Relaxed point defects in SrNb6O16 (Cm)

Each is one defect in a periodic cell, named by the atoms that it adds and removes. Nearby atoms may have rearranged, and its site needn't be the most stable one. Unless it was free, the lattice is the bulk crystal's, which may come from another functional.

One interstitial He atom (HeNb12O32Sr2), relaxed in r2SCAN with the lattice free:
47
Lattice="-0.0158 0 -7.8732 7.3983 5.1488 -3.909 7.3983 -5.1488 -3.909" pbc="T T T"
O 9.107 -3.88 -11.79
O 10.228 -1.548 -11.812
O 7.643 -0.001 -11.797
O 12.753 -0.001 -11.781
O 10.228 1.546 -11.812
O 9.107 3.878 -11.79
Nb 8.387 -1.884 -11.68
Nb 8.387 1.882 -11.68
O 4.789 -3.187 -9.814
O 8.125 -1.768 -9.842
Sr 5.988 -0.001 -9.792
He 10.263 -0.001 -9.772
O 8.125 1.766 -9.842
O 4.789 3.185 -9.814
O 9.112 -3.879 -7.853
O 6.804 -3.146 -7.868
O 4.72 -1.307 -7.879
O 7.654 -0.001 -7.879
O 12.763 -0.001 -7.854
O 4.72 1.305 -7.879
O 6.804 3.144 -7.868
O 9.112 3.877 -7.853
O 10.234 -1.55 -7.787
Nb 0.011 -0.001 -7.762
O 10.234 1.549 -7.787
Nb 4.733 -3.238 -7.679
Nb 8.392 -1.884 -7.734
Nb 3.186 -0.001 -7.726
Nb 8.392 1.882 -7.734
Nb 4.733 3.237 -7.679
O 0.059 -0.001 -5.963
O 4.747 -3.193 -5.879
O 8.091 -1.753 -5.903
O 3.366 -0.001 -5.895
Sr 5.999 -0.001 -5.853
O 8.091 1.752 -5.903
O 4.747 3.191 -5.879
O 6.816 -3.145 -3.94
O 4.726 -1.308 -3.944
O 4.726 1.306 -3.944
O 6.816 3.144 -3.94
Nb 0.015 -0.001 -3.824
Nb 3.191 -0.001 -3.791
Nb 4.747 -3.238 -3.736
Nb 4.747 3.236 -3.736
O 0.071 -0.001 -2.025
O 3.376 -0.001 -1.96
